Relaxed surfaces of Si4La2Be29 (P321)

Miller indices refer to the conventional cell with roughly a = 4.0 Å, c = 26.9 Å. A slab's termination, or an adsorbate's site, needn't be the most stable one. Unless it was free, the lattice is the bulk crystal's, which may come from another functional.

A (0001) slab with Si2 beyond the crystal's formula (Be29La2Si6), relaxed in r2SCAN:
37
Lattice="3.9537 0 0 -1.9769 3.424 0 0 0 42.6718" pbc="T T F"
Si 0 2.283 7.355
Si 1.977 1.141 7.936
La 0 0 10.095
Si 0 2.283 12.246
Be 1.977 1.141 12.36
Be 1.339 0.009 14.191
Be 3.276 1.155 14.191
Be 1.315 2.26 14.191
Be 0 0 15.934
Be 1.977 1.141 16.006
Be 0 2.283 15.996
Be 1.316 0.001 17.766
Be 3.295 1.139 17.766
Be 1.319 2.284 17.766
Be 0 0 19.545
Be 1.977 1.141 19.556
Be 0 2.283 19.551
Be 1.319 0 21.336
Be -0.66 1.143 21.336
Be 1.317 2.281 21.336
Be 0 0 23.127
Be 1.977 1.141 23.121
Be 0 2.283 23.116
Be -0.658 1.14 24.906
Be 1.318 2.285 24.906
Be -0.661 3.424 24.906
Be 0 0 26.738
Be 1.977 1.141 26.676
Be 0 2.283 26.666
Be -0.662 1.164 28.48
Be 1.3 2.269 28.48
Be -0.638 3.415 28.48
Be 0 2.283 30.312
Si 1.977 1.141 30.426
La 0 0 32.577
Si 0 2.283 34.736
Si 1.977 1.141 35.317

A (0001) slab with Be27 beyond the crystal's formula (Be114La6Si12), relaxed in r2SCAN:
132
Lattice="3.9537 0 0 0 6.8481 0 0 0 65.1401" pbc="T T F"
La 0.939 0.002 9.445
Si 2.803 2.239 9.75
Si 2.803 4.612 9.75
Be 0.83 3.426 9.906
Be 3.235 1.097 11.829
Be 1.345 2.229 11.783
Be 3.397 3.426 11.798
Be 1.345 4.622 11.783
Be 3.235 5.755 11.829
Be 1.205 0.002 12.11
Be 1.986 3.426 13.631
Be 1.949 1.153 13.723
Be 0.003 2.263 13.66
Be 0.003 4.588 13.661
Be 1.949 5.698 13.723
Be 3.886 0.002 13.768
Be 1.292 0.001 15.532
Be 3.269 1.146 15.5
Be 1.297 2.285 15.477
Be 3.279 3.425 15.451
Be 1.297 4.566 15.477
Be 3.269 5.705 15.5
Be 3.928 0.001 17.301
Be 1.951 1.142 17.288
Be 3.936 2.284 17.269
Be 1.961 3.425 17.268
Be 3.936 4.566 17.271
Be 1.951 5.709 17.286
Be 1.295 0.001 19.084
Be 3.271 1.143 19.072
Be 1.295 2.283 19.066
Be 3.273 3.425 19.059
Be 1.295 4.568 19.066
Be 3.271 5.708 19.072
Be 3.933 2.283 20.849
Be 3.932 0.001 20.872
Be 1.955 1.141 20.859
Be 1.956 3.425 20.862
Be 3.933 4.567 20.853
Be 1.955 5.709 20.856
Be 3.274 1.14 22.649
Be 1.297 2.287 22.646
Be 3.269 3.424 22.645
Be 1.298 4.564 22.646
Be 3.273 5.711 22.649
Be 1.291 0 22.653
Be 1.956 1.142 24.424
Be 3.932 2.282 24.411
Be 3.932 4.567 24.422
Be 1.955 5.708 24.414
Be 3.932 0.001 24.483
Be 1.954 3.425 24.48
Be 3.27 1.162 26.227
Be 1.279 2.273 26.226
Be 3.29 3.415 26.225
Be 1.294 4.586 26.226
Be 3.255 5.696 26.227
Be 1.313 6.84 26.227
Be 3.931 2.283 28.05
Be 1.954 5.707 28.051
Si 1.954 1.142 28.169
Si 3.931 4.565 28.168
La 1.954 3.425 30.34
La 3.931 6.847 30.339
Si 3.93 2.282 32.531
Si 1.954 5.706 32.534
Si 1.954 1.142 32.606
Si 3.93 4.566 32.61
La 3.931 0.001 34.801
La 1.954 3.423 34.8
Si 3.931 2.283 36.972
Si 1.954 5.707 36.971
Be 1.954 1.141 37.089
Be 3.931 4.565 37.09
Be 1.313 0.009 38.913
Be 3.255 1.152 38.914
Be 1.294 2.262 38.914
Be 3.29 3.433 38.915
Be 1.279 4.575 38.914
Be 3.27 5.686 38.913
Be 1.955 1.14 40.726
Be 3.932 2.281 40.719
Be 1.954 3.423 40.66
Be 3.932 4.566 40.729
Be 1.956 5.707 40.716
Be 3.932 6.847 40.657
Be 1.291 0 42.487
Be 3.273 1.137 42.491
Be 1.298 2.284 42.494
Be 3.269 3.424 42.495
Be 1.297 4.561 42.494
Be 3.274 5.709 42.491
Be 1.955 1.139 44.284
Be 3.933 2.281 44.287
Be 1.956 3.423 44.278
Be 3.933 4.565 44.291
Be 1.955 5.707 44.281
Be 3.932 6.847 44.268
Be 3.271 1.14 46.068
Be 1.295 2.28 46.074
Be 3.273 3.423 46.082
Be 1.295 4.565 46.074
Be 3.271 5.705 46.068
Be 1.295 6.847 46.056
Be 3.928 6.847 47.839
Be 1.951 1.139 47.854
Be 3.936 2.282 47.87
Be 1.961 3.423 47.872
Be 3.936 4.564 47.871
Be 1.951 5.706 47.852
Be 3.269 1.143 49.64
Be 3.269 5.702 49.641
Be 1.292 6.847 49.608
Be 1.297 2.282 49.663
Be 3.279 3.423 49.689
Be 1.297 4.563 49.663
Be 1.949 1.15 51.417
Be 1.949 5.695 51.417
Be 3.886 6.847 51.372
Be 0.003 2.26 51.479
Be 1.986 3.423 51.51
Be 0.003 4.585 51.48
Be 1.205 6.846 53.03
Be 3.235 1.093 53.311
Be 3.397 3.423 53.342
Be 3.235 5.751 53.312
Be 1.345 2.226 53.357
Be 1.345 4.619 53.357
Be 0.83 3.422 55.234
Si 2.803 2.236 55.39
Si 2.803 4.609 55.39
La 0.939 6.846 55.695

A (0001) slab with Be56Si6 beyond the crystal's formula (Be114La4Si14), relaxed in r2SCAN:
132
Lattice="3.9537 0 0 0 6.8481 0 0 0 60.7974" pbc="T T F"
Si 3.947 2.392 7.73
Si 2 5.58 7.738
Si 1.973 1.09 7.768
Be 0.023 4.605 7.902
Be 3.282 5.675 9.733
Be 3.278 1.178 9.76
Be 1.296 2.264 9.768
Be 3.324 3.442 9.751
Be 1.305 4.589 9.761
Be 1.351 6.824 9.766
Be 1.979 3.426 11.514
Be 3.948 6.846 11.499
Be 1.973 1.142 11.564
Be 3.951 2.286 11.561
Be 0.004 4.566 11.555
Be 1.981 5.702 11.564
Be 3.295 1.14 13.329
Be 1.318 2.288 13.333
Be 3.289 3.425 13.333
Be 1.32 4.561 13.336
Be 3.296 5.708 13.329
Be 1.314 6.847 13.33
Be 3.953 0.002 15.114
Be 1.977 1.142 15.122
Be 0.001 2.282 15.12
Be 1.977 3.423 15.12
Be 0 4.565 15.121
Be 1.976 5.707 15.123
Be 1.318 0.001 16.907
Be 3.293 1.143 16.906
Be 1.316 2.283 16.908
Be 3.293 3.423 16.908
Be 1.318 4.565 16.909
Be 3.294 5.706 16.906
Be 0 0.001 18.699
Be 1.977 1.142 18.693
Be 0.001 2.282 18.69
Be 1.977 3.423 18.701
Be 0 4.565 18.693
Be 1.976 5.707 18.691
Be 1.313 0 20.483
Be 3.296 1.139 20.482
Be 1.317 2.287 20.483
Be 3.289 3.423 20.483
Be 1.32 4.562 20.483
Be 3.295 5.711 20.482
Be 0 2.282 22.247
Be 1.976 5.707 22.247
Be 3.952 0.001 22.313
Be 1.977 1.143 22.256
Be 1.976 3.424 22.314
Be 0 4.566 22.256
Be 3.293 1.162 24.058
Be 1.3 2.272 24.059
Be 3.311 3.415 24.058
Be 1.316 4.585 24.058
Be 3.278 5.696 24.058
Be 1.334 6.84 24.059
Be 3.953 2.282 25.884
Be 1.977 5.706 25.882
Si 1.977 1.142 26
Si 0 4.566 25.998
La 0 0 28.173
La 1.977 3.424 28.172
Si 1.977 1.142 30.431
Si 0 2.282 30.365
Si 0 4.566 30.433
Si 1.977 5.706 30.366
La 0 0 32.624
La 1.977 3.424 32.626
Si 0 2.282 34.799
Si 1.977 5.706 34.797
Be 1.977 1.142 34.916
Be 3.953 4.566 34.914
Be 1.334 0.008 36.739
Be 3.278 1.152 36.74
Be 1.316 2.263 36.739
Be 3.311 3.433 36.739
Be 1.3 4.576 36.739
Be 3.293 5.687 36.74
Be 0 2.282 38.541
Be 1.976 3.424 38.483
Be 1.977 5.706 38.541
Be 3.952 6.847 38.485
Be 1.976 1.141 38.55
Be 0 4.566 38.551
Be 1.313 0 40.314
Be 3.295 1.138 40.316
Be 1.32 2.286 40.314
Be 3.289 3.425 40.314
Be 1.317 4.561 40.314
Be 3.296 5.709 40.316
Be 1.976 1.141 42.106
Be 0 2.283 42.105
Be 1.977 3.425 42.096
Be 0.001 4.566 42.108
Be 1.977 5.706 42.104
Be 0 6.847 42.099
Be 1.318 -0.001 43.891
Be 3.294 1.142 43.892
Be 1.318 2.283 43.889
Be 3.293 3.425 43.89
Be 1.316 4.565 43.89
Be 3.293 5.705 43.892
Be 1.976 1.141 45.675
Be 0 2.283 45.677
Be 1.977 3.425 45.678
Be 0.001 4.566 45.677
Be 1.977 5.706 45.675
Be 3.953 6.846 45.683
Be 1.314 0.001 47.467
Be 3.296 1.14 47.468
Be 1.32 2.287 47.461
Be 3.289 3.423 47.464
Be 1.318 4.56 47.464
Be 3.295 5.709 47.469
Be 1.981 1.146 49.233
Be 0.004 2.282 49.242
Be 3.951 4.563 49.236
Be 1.973 5.706 49.233
Be 3.948 0.002 49.299
Be 1.979 3.422 49.284
Be 1.351 0.024 51.032
Be 1.305 2.259 51.036
Be 3.324 3.406 51.046
Be 1.296 4.584 51.029
Be 3.278 5.67 51.038
Be 3.282 1.173 51.065
Be 0.023 2.243 52.896
Si 1.973 5.758 53.03
Si 2 1.268 53.059
Si 3.947 4.456 53.067
